Relaxed crystal structures

LaTiO3Cl (C2/m), relaxed in r2SCANh:
{"group": "C2/m", "cell": {"a": 9.746, "b": 3.998, "c": 10.57, "beta": 106.27}, "sites": [["La", "4i", 0.2191, 0, 0.2097], ["Ti", "4i", 0.3769, 0, 0.5596], ["O", "4i", 0.1684, 0, 0.444], ["O", "4i", 0.35, 0, 0.7276], ["O", "4i", 0.4254, 0, 0.3854], ["Cl", "4i", 0.1121, 0, 0.9036]]}

LaOCl (P4/nmm), relaxed in r2SCANh:
{"group": "P4/nmm", "origin": 2, "cell": {"a": 4.115, "c": 6.941}, "sites": [["La", "2c", 0.25, 0.25, 0.1741], ["O", "2a", 0.75, 0.25, 0], ["Cl", "2c", 0.25, 0.25, 0.6316]]}

LaBi2O4Cl (P4/mmm), relaxed in r2SCANh:
{"group": "P4/mmm", "cell": {"a": 3.942, "c": 9.145}, "sites": [["La", "1a", 0, 0, 0], ["Bi", "2h", 0.5, 0.5, 0.2825], ["O", "4i", 0, 0.5, 0.1664], ["Cl", "1b", 0, 0, 0.5]]}

PbLaO2Cl (Cmcm), relaxed in r2SCANh:
{"group": "Cmcm", "cell": {"a": 5.7, "b": 12.262, "c": 5.743}, "sites": [["La", "4c", 0, 0.4013, 0.25], ["Pb", "4c", 0, 0.0943, 0.25], ["O", "8e", 0.2539, 0, 0], ["Cl", "4c", 0, 0.7502, 0.25]]}

PbLaO2Cl (P21/m), relaxed in r2SCANh:
{"group": "P2_1/m", "cell": {"a": 8.347, "b": 4.089, "c": 6.97, "beta": 107.96}, "sites": [["La", "2e", 0.9083, 0.25, 0.167], ["Pb", "2e", 0.4314, 0.25, 0.1806], ["O", "2e", 0.8768, 0.75, -0.0072], ["O", "2e", 0.6193, 0.25, -0.0023], ["Cl", "2e", 0.8046, 0.75, 0.4416]]}

La2LuO4Cl (P4/mmm), relaxed in r2SCANh:
{"group": "P4/mmm", "cell": {"a": 3.957, "c": 9.132}, "sites": [["Lu", "1a", 0, 0, 0], ["La", "2h", 0.5, 0.5, 0.2651], ["O", "4i", 0, 0.5, 0.1458], ["Cl", "1b", 0, 0, 0.5]]}

Tl2LaClF4 (P4/mmm), relaxed in r2SCANh:
{"group": "P4/mmm", "cell": {"a": 4.083, "c": 10.014}, "sites": [["La", "1a", 0, 0, 0], ["Tl", "2h", 0.5, 0.5, 0.325], ["F", "4i", 0, 0.5, 0.1324], ["Cl", "1b", 0, 0, 0.5]]}

PbLaO2Cl (I4mm), relaxed in r2SCANh:
{"group": "I4mm", "cell": {"a": 4.045, "c": 12.822}, "sites": [["La", "2a", 0, 0, 0.349], ["Pb", "2a", 0, 0, 0.6643], ["O", "4b", 0, 0.5, 0.2574], ["Cl", "2a", 0, 0, 0.9725]]}

PbLaO2Cl (P4/nmm), relaxed in r2SCANh:
{"group": "P4/nmm", "origin": 2, "cell": {"a": 4.087, "c": 12.071}, "sites": [["La", "2c", 0.25, 0.25, 0.3115], ["Pb", "2c", 0.25, 0.25, 0.8831], ["O", "4f", 0.75, 0.25, 0.2104], ["Cl", "2c", 0.25, 0.25, 0.5764]]}

Pb2LaClF6 (R3m), relaxed in r2SCANh:
{"group": "R3m", "cell": {"a": 4.185, "c": 34.435}, "sites": [["La", "3a", 0, 0, 0], ["Pb", "3a", 0, 0, 0.768], ["Pb", "3a", 0, 0, 0.5623], ["F", "3a", 0, 0, 0.3293], ["F", "3a", 0, 0, 0.6995], ["F", "3a", 0, 0, 0.6292], ["F", "3a", 0, 0, 0.0674], ["F", "3a", 0, 0, 0.9217], ["F", "3a", 0, 0, 0.4423], ["Cl", "3a", 0, 0, 0.1797]]}

LaBiO2Cl2 (P4/nmm), relaxed in r2SCANh:
{"group": "P4/nmm", "origin": 2, "cell": {"a": 4.008, "c": 14.33}, "sites": [["La", "2c", 0.25, 0.25, 0.3375], ["Bi", "2c", 0.25, 0.25, 0.8336], ["O", "4f", 0.75, 0.25, 0.2507], ["Cl", "2c", 0.25, 0.25, 0.5669], ["Cl", "2c", 0.25, 0.25, 0.0743]]}

LaBiO2Cl2 (P4mm), relaxed in r2SCANh:
{"group": "P4mm", "cell": {"a": 4.008, "c": 7.148}, "sites": [["La", "1a", 0, 0, 0.185], ["Bi", "1b", 0.5, 0.5, 0.8404], ["O", "2c", 0.5, 0, -0.0024], ["Cl", "1a", 0, 0, 0.6243], ["Cl", "1b", 0.5, 0.5, 0.3481]]}

LaBiO2Cl2 (Pmma), relaxed in r2SCANh:
{"group": "Pmma", "cell": {"a": 5.646, "b": 5.637, "c": 7.277}, "sites": [["La", "2e", 0.25, 0, 0.19], ["Bi", "2f", 0.25, 0.5, 0.8483], ["O", "4g", 0, 0.2555, 0], ["Cl", "2e", 0.25, 0, 0.6375], ["Cl", "2f", 0.25, 0.5, 0.3536]]}

Pb2LaCl2F5 (Imm2), relaxed in r2SCANh:
{"group": "Imm2", "cell": {"a": 3.998, "b": 21.116, "c": 4.094}, "sites": [["La", "2a", 0, 0, 0], ["F", "2b", 0, 0.5, 0.8728], ["F", "4d", 0, 0.0746, 0.4607], ["F", "4d", 0, 0.5754, 0.4207], ["Pb", "4d", 0, 0.6454, -0.0458], ["Cl", "4d", 0, 0.1966, -0.0645]]}

LaBiO2Cl2 (P21/m), relaxed in r2SCANh:
{"group": "P2_1/m", "cell": {"a": 7.968, "b": 4.004, "c": 7.298, "beta": 90}, "sites": [["La", "2e", 0.124, 0.25, 0.1853], ["Bi", "2e", 0.627, 0.25, 0.1554], ["O", "2e", 0.134, 0.75, -0.0025], ["O", "2e", 0.3848, 0.25, -0.0042], ["Cl", "2e", 0.3614, 0.75, 0.3552], ["Cl", "2e", 0.8849, 0.75, 0.3589]]}

LaBiO2Cl2 (Imma), relaxed in r2SCANh:
{"group": "Imma", "cell": {"a": 5.667, "b": 5.641, "c": 14.475}, "sites": [["La", "4e", 0, 0.25, 0.0939], ["Bi", "4e", 0, 0.25, 0.5773], ["O", "8f", 0.2599, 0, 0], ["Cl", "4e", 0, 0.25, 0.3154], ["Cl", "4e", 0, 0.25, 0.8267]]}

LaBiO2Cl2 (P21/m), relaxed in r2SCANh:
{"group": "P2_1/m", "cell": {"a": 7.972, "b": 4.009, "c": 8.34, "beta": 119.21}, "sites": [["La", "2e", 0.2173, 0.25, 0.1874], ["Bi", "2e", 0.7079, 0.25, 0.154], ["O", "2e", 0.1361, 0.75, 0.0024], ["O", "2e", 0.3839, 0.25, -0.0021], ["Cl", "2e", 0.5483, 0.75, 0.3631], ["Cl", "2e", 0.0612, 0.75, 0.3517]]}
